Relaxed structures: amorphous As48Te52

A learned potential made each cell by melting and quenching, and DFT then relaxed it at 0 K.

A cell of the glass, with its volume free (As48Te52), relaxed in r2SCAN+rVV10:
100
Lattice="14.752 0 0 0 14.752 0 0 0 14.752" pbc="T T T"
Te 12.839 8.95 0.211
As 3.169 13.726 0.183
Te 12.691 1.995 0.48
Te 4.74 6.835 0.72
As 6.954 1.752 0.985
As 1.434 4.491 1.023
Te 8.864 7.192 1.212
Te 2.194 9.397 1.306
Te 9.759 3.622 1.531
Te 14.144 6.22 1.557
As 5.079 13.316 1.682
As 7.16 4.089 1.792
As 9.09 1.146 2.098
As 6.194 10.259 2.142
Te 8.623 11.083 2.293
Te 12.434 14.144 2.375
Te 3.37 5.214 2.646
As 1.7 11.636 2.563
Te 5.153 0.968 2.741
As 6.214 7.799 2.779
As 0.974 7.727 3.033
Te 1.616 0.974 3.204
Te 13.69 3.213 3.34
As 10.119 8.139 3.342
As 3.933 12.091 3.556
Te 13.716 9.341 3.737
As 13.922 0.7 4.122
As 8.176 1.381 4.414
Te 6.878 3.678 4.351
Te 11.954 12.21 4.442
Te 10.779 5.857 4.502
Te 4.233 8.054 4.651
As 0.997 10.604 4.764
As 8.379 8.848 5.004
Te 2.847 14.001 5.012
As 14.509 12.761 5.074
Te 10.413 2.121 5.535
As 5.568 9.96 5.829
Te 14.602 5.863 5.913
As 14.566 3.268 6.007
As 6.548 13.111 6.09
As 10.405 9.535 6.258
As 3.357 4.859 6.371
As 7.612 6.934 6.428
As 2.201 2.674 6.504
As 6.113 0.78 6.656
As 11.368 7.249 6.677
Te 8.917 12.581 7.074
Te 12.577 0.055 7.28
Te 3.598 10.943 7.324
As 1.801 6.379 7.515
Te 14.33 9.238 7.589
As 14.521 12.997 7.553
As 12.72 11.333 7.674
Te 9.047 3.13 7.804
As 6.599 8.738 7.757
As 9.42 6.777 8.116
As 4.294 0.097 8.269
As 5.409 12.61 8.265
As 7.865 0.818 8.426
Te 4.951 4.678 8.486
As 9.359 9.234 8.526
Te 0.894 2.718 8.773
Te 12.123 4.418 9.003
Te 4.838 7.325 9.229
As 1.377 5.162 9.65
Te 11.197 0.317 9.695
Te 1.122 10.274 9.678
As 13.843 6.234 9.842
Te 8.211 12.241 9.863
Te 5.807 1.28 10.1
As 12.52 11.364 10.151
Te 11.323 9.08 10.382
Te 8.27 4.548 10.548
Te 1.917 13.547 10.792
As 10.576 12.749 10.85
Te 2.131 8.159 11.064
As 10.776 3.855 11.202
Te 13.51 1.176 11.589
As 4.565 12.796 11.805
Te 2.92 1.545 11.939
As 13.814 5.853 12.325
Te 8.263 7.737 12.318
Te 14.172 8.492 12.52
Te 9.296 0.814 12.638
As 1.128 11.791 12.631
Te 5.604 8.464 12.742
Te 7.585 3.098 12.848
Te 11.232 5.899 12.806
Te 4.414 3.846 13.101
As 4.707 0.058 13.265
Te 7.131 12.423 13.271
As 11.822 0.308 13.393
Te 2.282 5.55 13.479
As 3.394 11.589 13.677
Te 0.513 1.885 13.841
Te 12.21 11.525 14.045
As 9.175 9.305 14.432
As 6.815 10.127 14.452
Te 14.495 13.025 14.532

A cell of the glass, with its volume free (As48Te52), relaxed in r2SCAN+rVV10:
100
Lattice="14.6779 0 0 0 14.6779 0 0 0 14.6779" pbc="T T T"
As 9.555 2.619 0.12
Te 11.173 13.732 0.082
As 6.702 5.498 0.226
Te 1.48 9.466 0.35
Te 11.522 9.775 0.327
As 7.942 0.725 0.612
As 14.565 14.15 0.688
As 7.897 9.513 0.994
Te 0.296 7.062 1.096
As 5.433 9.158 1.264
As 8.041 3.939 1.569
As 6.258 2.266 1.745
Te 3.002 3.937 1.655
As 13.278 4.639 1.735
Te 5.427 13.431 1.703
Te 12.15 2.285 2.071
Te 2.89 14.477 2.282
Te 11.362 6.332 2.48
Te 6.36 6.933 2.585
As 12.864 9.655 2.584
Te 14.468 0.935 2.895
As 1.813 5.955 2.927
As 7.895 11.164 2.879
Te 9.01 0.248 2.975
Te 2.302 10.35 2.958
As 5.443 10.657 3.295
As 13.847 11.802 3.529
Te 9.505 4.672 3.754
As 14.642 4.547 3.857
Te 5.056 4.63 3.899
As 6.722 1.04 3.97
As 11.008 10.226 4.149
As 11.573 12.606 4.101
As 0.819 8.692 4.368
Te 8.496 9.327 4.63
As 13.587 6.4 5.135
Te 5.622 8.651 5.066
Te 3.752 2.197 5.444
Te 11.489 1.417 5.617
Te 7.408 3.113 5.579
As 14.225 10.431 5.587
Te 3.213 12.993 5.613
As 12.124 9.134 6.004
Te 6.729 13.479 6.03
Te 0.561 13.728 6.142
As 11.851 4.904 6.197
As 2.467 8.179 6.158
Te 11.362 13.37 6.632
Te 0.988 6.028 6.785
As 4.627 0.022 6.981
Te 9.391 2.055 7.289
As 6.744 6.364 7.503
Te 13.393 3.427 7.688
As 3.713 3.631 7.698
Te 9.068 7.655 7.801
Te 6.148 10.478 7.862
Te 11.139 10.571 7.935
Te 2.254 10.005 8.048
As 10.706 5.641 8.283
Te 2.044 1.721 8.434
As 14.247 10.404 8.397
As 0.486 12.747 8.604
As 5.827 2.646 8.682
As 5.357 8.065 8.742
Te 8.099 13.493 9.227
As 7.104 4.702 9.325
Te 13.1 14.249 9.319
Te 12.533 7.175 9.363
As 14.282 5.245 9.541
As 6.636 11.562 10.25
As 4.742 13.2 10.443
As 3.432 5.58 10.603
As 2.979 8.074 10.651
As 6.63 7.912 10.848
Te 2.367 1.718 11.177
Te 5.124 2.361 11.223
Te 14.124 10.304 11.153
As 5.849 5.599 11.261
Te 10.493 1.644 11.361
Te 2.591 11.908 11.424
Te 13.235 3.696 11.514
As 11.669 11.598 11.53
Te 9.801 9.715 11.73
Te 9.363 13.759 11.788
As 9.692 5.295 11.945
Te 14.295 14.337 11.935
Te 0.746 7.71 12.137
As 8.626 3.117 12.546
Te 4.784 8.718 12.535
Te 5.559 14.216 12.688
Te 2.683 5.674 13.161
Te 11.961 5.347 13.262
Te 7.879 10.9 13.373
Te 8.608 6.91 13.801
As 12.698 11.787 13.812
As 12.957 0.869 13.986
As 2.514 12.299 14.007
Te 1.215 3.516 14.163
As 4.952 12.064 14.164
As 2.16 0.102 14.414

A cell of the glass, with its volume free (As48Te52), relaxed in r2SCAN+rVV10:
100
Lattice="14.6228 0 0 0 14.6228 0 0 0 14.6228" pbc="T T T"
As 13.851 13.671 0.144
Te 14.322 9.402 0.316
Te 11.491 12.483 0.379
Te 3.158 10.391 0.506
As 5.655 11.273 0.617
Te 4.671 0.504 0.769
As 9.062 4.347 1.022
Te 4.328 7.327 1.075
As 7.227 0.387 1.35
Te 10.765 8.438 1.657
As 6.641 9.294 1.718
Te 11.066 2.187 1.77
Te 14.377 5.502 1.841
As 12.724 10.657 1.995
As 2.187 4.5 2.06
As 0.738 7.889 2.26
Te 1.172 2.073 2.445
As 5.483 3.491 2.399
As 8.754 6.286 2.632
As 3.489 13.925 2.825
Te 0.334 12.165 2.876
As 7.544 2.242 2.974
As 8.091 10.524 3.505
Te 6.433 5.536 3.779
Te 4.557 10.136 3.775
As 3.162 1.425 4.043
As 10.297 9.536 4.03
Te 13.423 14.312 4.004
As 13.721 8.351 4.064
Te 9.59 13.365 4.069
As 10.653 5.895 4.195
Te 12.058 2.581 4.313
Te 5.563 13.238 4.266
As 2.612 4.765 4.488
As 2.698 7.266 4.707
Te 0.418 10.43 5.071
Te 6.453 1.215 5.158
As 11.848 12.597 5.208
As 0.255 4.811 5.271
Te 6.662 9.522 5.447
As 9.607 7.661 5.542
Te 9.988 3.878 5.688
As 0.452 7.23 5.857
As 1.894 0.737 6.088
As 8.237 12.917 6.31
Te 2.504 12.8 6.44
Te 4.256 7.313 6.834
As 9.57 0.213 7.064
As 3.595 3.98 7.296
Te 7.618 5.757 7.286
Te 11.464 8.305 7.381
Te 9.632 11.001 7.416
As 3.774 1.512 7.515
As 11.609 13.557 7.541
Te 1.026 4.327 7.796
Te 12.759 1.374 7.861
Te 2.292 9.167 8.304
Te 12.56 5.852 8.478
As 0.909 13.021 8.576
Te 7.619 3.372 8.775
As 4.834 13.718 8.767
Te 5.983 11.318 8.854
As 10.452 2.446 9.033
Te 7.934 7.883 9.079
As 9.133 0.44 9.513
As 2.289 1.375 9.511
Te 12.883 10.347 9.529
Te 4.494 4.367 9.759
As 1.672 6.956 9.87
As 0.785 10.941 9.883
As 2.758 13.647 10.134
As 4.195 9.978 10.19
As 13.463 3.289 10.444
As 13.879 7.111 10.495
Te 5.578 7.742 10.542
As 10.151 5.426 10.598
As 10.98 13.795 10.614
Te 5.791 0.404 10.951
As 9.673 11.72 11.015
As 3.887 2.228 11.176
As 11.114 3.222 11.3
As 14.254 1.084 11.427
Te 7.641 4.614 11.553
Te 0.096 5.023 11.983
Te 1.914 8.373 12.163
Te 11.921 10.844 12.255
Te 10.924 6.854 12.603
Te 0.19 12.334 12.699
Te 6.353 10.557 12.79
Te 8.172 12.827 12.852
Te 10.435 0.281 12.973
Te 1.25 1.893 13.311
Te 3.385 6.269 13.349
As 13.256 1.261 13.718
Te 2.696 12.904 13.819
Te 7.467 2.017 13.866
Te 7.354 5.908 14.135
As 5.648 3.884 14.55
Te 11.396 4.755 14.503
Te 8.656 9.375 14.494

A cell of the glass, with its volume free (As48Te52), relaxed in r2SCAN+rVV10:
100
Lattice="14.652 0 0 0 14.652 0 0 0 14.652" pbc="T T T"
As 0.148 5.229 0.309
Te 12.097 9.968 0.256
Te 4.524 1.123 0.544
As 0.347 1.486 0.452
As 2.218 11.463 0.532
Te 10.093 12.951 0.454
Te 11.191 1.962 0.842
Te 8.029 9.91 0.763
As 11.974 7.293 0.95
As 8.157 7.323 1.383
As 6.736 14.642 1.394
As 13.44 2.934 1.774
As 4.586 4.844 2.126
As 10.211 10.542 2.082
Te 2.313 8.249 2.175
Te 13.578 13.159 2.158
As 8.414 3.492 2.356
Te 3.532 12.557 2.51
Te 3.921 2.394 2.969
Te 10.856 7.91 3.183
As 0.865 14.5 3.325
As 7.352 1.478 3.4
Te 9.685 0.224 3.559
Te 6.751 5.209 3.558
Te 5.51 9.05 3.602
As 3.126 6.273 3.735
As 0.835 9.914 3.676
Te 10.334 4.051 4.147
Te 13.756 1.804 4.152
Te 1.089 4.609 4.214
As 13.895 6.584 4.237
Te 12.933 11.622 4.484
As 8.753 12.503 4.501
As 2.55 11.4 4.758
Te 6.286 13.266 5.045
Te 7.834 9.164 5.098
As 4.008 7.868 5.476
As 0.615 8.286 5.545
As 0.983 13.234 5.488
As 10.151 2.001 5.782
Te 2.948 0.362 5.897
Te 4.59 3.725 5.87
As 7.737 2.492 6.194
Te 13.017 5.615 6.507
As 13.492 9.625 6.644
Te 12.094 13.389 6.639
Te 8.756 5.925 6.82
As 5.312 6.199 6.85
As 9.507 13.107 6.82
Te 11.513 7.92 6.924
As 6.892 10.459 7.211
Te 6.726 0.314 7.302
As 2.421 3.767 7.464
Te 2.377 10.318 7.817
Te 9.424 10.708 7.991
Te 9.475 3.48 8.196
Te 2.993 6.26 8.174
As 2.989 0.266 8.534
As 8.709 7.636 8.763
Te 6.098 8.397 8.776
As 0.034 9.999 8.839
Te 11.089 0.856 9.028
As 3.886 2.526 9.05
Te 0.42 0.503 9.227
Te 14.503 3.176 9.281
Te 14.538 7.506 9.667
Te 6.134 12.401 9.815
Te 11.535 4.877 10.037
Te 6.893 1.372 10.462
As 5.802 4.991 10.634
As 3.58 12.291 10.56
As 9.554 6.438 10.885
Te 9.297 14.575 10.902
Te 10.833 8.782 11.035
As 7.832 3.692 11.311
As 3.141 2.219 11.381
As 2.331 5.627 11.444
Te 11.706 12.428 11.471
Te 3.31 9.908 11.627
As 1.051 3.515 11.812
Te 6.193 7.283 11.876
Te 13.351 8.23 12.058
Te 7.193 11.139 12.07
Te 0.563 12.148 12.165
As 4.214 4.263 12.4
As 4.232 13.67 12.531
As 13.95 1.123 12.855
Te 12.868 4.835 12.931
As 11.81 2.361 12.994
As 10.163 11.122 13.243
As 13.239 13.427 13.379
Te 1.704 6.946 13.648
As 2.124 13.501 13.788
Te 7.305 3.475 13.898
As 5.58 12.148 13.905
Te 8.29 0.815 14.111
As 4.093 10.209 14.112
As 1.664 3.444 14.381
Te 9.912 6.218 14.408
Te 5.953 6.692 14.603

A cell of the glass, with its volume free (As48Te52), relaxed in r2SCAN+rVV10:
100
Lattice="14.7398 0 0 0 14.7398 0 0 0 14.7398" pbc="T T T"
As 11.046 5.548 0.066
Te 11.614 1.309 0.235
As 9.395 2.75 0.265
Te 0.256 14.377 0.409
Te 1.511 11.914 0.715
Te 7.493 5.257 0.973
As 8.343 0.634 1.21
As 3.641 13.366 1.467
Te 5.803 1.126 1.708
As 6.83 11.473 1.833
As 2.198 0.681 1.855
Te 0.873 8.564 2.005
Te 8.666 9.635 1.993
Te 4.868 5.331 2.052
As 13.682 10.302 2.244
Te 4.665 10.075 2.325
Te 10.749 12.418 2.498
Te 11.787 8.421 2.585
Te 11.076 4.852 2.732
Te 13.99 2.722 2.816
As 13.979 6.633 2.838
As 11.676 1.454 2.853
Te 1.725 5.102 2.952
As 12.705 14.009 3.3
As 8.605 5.616 3.359
As 3.405 12.6 3.848
As 9.114 13.524 4.209
As 7.247 11.873 4.292
Te 1.61 14.521 4.251
Te 8.033 3.335 4.611
Te 5.58 13.847 4.793
Te 3.535 2.909 4.957
Te 14.103 6.792 5.448
Te 14.089 2.425 5.613
As 1.994 4.965 5.556
As 3.86 6.594 5.56
Te 14.201 10.882 5.642
As 12.519 8.871 5.712
As 2.807 8.833 5.812
As 12.541 14.165 5.822
As 6.608 7.878 6.061
Te 8.844 9.294 6.128
As 5.08 9.907 6.112
Te 10.473 12.466 6.222
As 11.331 1.504 6.469
As 10.361 5.627 6.522
As 8.036 4.702 6.842
Te 4.884 2.22 7.224
Te 9.006 0.304 7.414
Te 2.562 12.229 7.509
As 1.59 14.687 7.561
As 9.786 7.592 7.926
Te 4.395 5.844 8.053
As 12.059 8.54 8.149
As 0.382 10.892 8.116
Te 1.712 8.584 8.215
As 6.25 7.626 8.533
Te 8.304 2.748 8.626
As 13.378 6.43 8.601
Te 12.868 1.75 8.696
As 4.994 9.788 8.666
Te 11.332 4.711 8.785
As 3.403 0.964 9.064
Te 5.379 13.966 9.069
Te 14.355 14.176 9.226
Te 11.076 11.275 9.259
Te 1.321 3.909 9.382
Te 7.165 10.93 9.564
Te 10.273 13.755 10.312
Te 5.115 3.901 10.899
As 8.181 8.786 10.926
As 2.858 5.225 11.116
Te 14.015 6.859 11.138
As 8.549 4.865 11.282
As 0.005 2.846 11.423
As 11.188 9.691 11.364
Te 3.044 9.86 11.569
As 5.225 13.17 11.59
Te 1.469 12.075 11.662
As 12.923 4.554 11.754
As 6.024 7.767 11.781
Te 10.252 6.633 12.069
As 13.113 11.002 12.125
As 6.621 0.438 12.24
Te 9.36 2.578 12.349
Te 12.18 13.446 12.373
Te 3.03 14.296 12.447
As 6.534 5.431 12.582
As 9.165 10.305 12.675
Te 1.788 3.78 13.213
Te 5.217 2.03 13.868
Te 8.136 13.813 13.903
Te 4.367 10.514 14.116
As 13.175 4.381 14.238
As 5.914 8.375 14.203
As 9.234 8.369 14.256
Te 0.547 6.066 14.402
Te 3.889 6.704 14.569
As 11.672 7.956 14.697
Te 12.557 11.382 14.712

A cell of the glass, with its volume free (As48Te52), relaxed in r2SCAN+rVV10:
100
Lattice="14.7978 0 0 0 14.7978 0 0 0 14.7978" pbc="T T T"
As 4.377 9.347 0.266
As 10.43 8.95 0.364
Te 9.118 3.162 0.785
Te 14.214 8.321 0.847
As 0.488 14.151 0.861
Te 2.159 3.871 1.054
As 9.261 12.116 1.162
As 6.514 5.887 1.268
As 10.508 6.632 1.339
Te 8.514 14.617 1.404
Te 4.527 0.248 1.558
As 6.554 9.215 1.559
As 6.875 11.698 1.604
Te 13.279 10.854 1.687
As 3.596 7.516 1.813
Te 3.376 11.29 1.75
Te 13.629 3.22 2.01
Te 11.53 1.388 2.058
Te 6.724 3.432 2.215
Te 13.266 13.923 2.598
Te 1.381 8.44 2.833
Te 9.645 8.146 3.326
Te 3.602 3.473 3.421
As 10.075 11.599 3.484
As 10.269 4.604 4.344
Te 0.982 0.878 4.56
Te 10.037 13.906 4.738
Te 7.863 10.882 4.839
Te 6.018 0.325 4.929
Te 1.882 5.06 4.982
Te 8.929 2.416 5.118
Te 8.444 6.317 5.102
Te 3.36 13.672 5.234
As 4.049 6.489 5.352
As 13.454 3.288 5.542
Te 0.867 11.849 5.554
Te 14.277 7.803 5.653
Te 3.187 8.884 5.981
As 14.262 14.115 6.036
As 11.85 5.053 6.223
Te 12.099 11.006 6.201
Te 5.127 3.154 6.551
Te 5.113 11.754 6.572
As 11.93 8.431 6.667
As 8.767 12.685 6.699
As 12.053 1.557 6.885
As 1.883 1.832 6.935
As 7.731 3.731 7.04
As 6.617 13.89 7.155
As 0.097 3.489 7.543
As 4.779 5.649 7.536
As 1.141 8.457 7.6
As 10.612 3.445 7.656
As 1.09 10.931 8.035
As 0.587 0.046 8.148
Te 9.495 0.397 8.459
Te 6.42 8.621 8.639
As 8.954 9.543 8.575
As 2.604 5.543 8.734
Te 11.947 12.286 8.675
As 13.624 1.706 8.82
As 9.985 7.262 8.906
As 7.546 2.044 8.958
Te 13.635 6.089 9.067
As 12.202 8.352 9.134
Te 3.672 11.759 9.265
Te 3.295 3.179 9.659
As 14.022 11.015 9.713
Te 7.059 6.108 9.994
Te 11.208 4.245 10.078
Te 6.296 12.291 10.236
Te 3.385 7.104 10.805
Te 8.565 3.389 11.007
As 8.841 9.677 11.063
As 6.347 9.808 11.051
As 9.147 7.191 11.235
As 0.1 12.851 11.181
Te 11.392 14.623 11.293
As 14.521 5.907 11.554
Te 1.007 8.301 11.63
Te 2.233 11.52 11.911
Te 1.614 3.259 11.957
Te 9.15 13.239 12.231
Te 6.375 0.964 12.697
Te 2.976 0.964 12.757
As 13.37 11.917 12.946
Te 12.374 5.913 13.041
Te 11.918 8.688 12.992
As 14.429 0.333 13.573
As 8.831 0.683 13.689
As 12.264 13.973 13.692
Te 5.211 5.787 13.757
Te 6.295 12.139 13.88
Te 13.931 2.887 14.034
Te 7.925 8.576 14.196
As 4.714 2.077 14.444
As 8.593 5.786 14.736
As 2.785 6.156 14.715
As 0.27 11.757 14.739
As 3.929 13.106 14.68
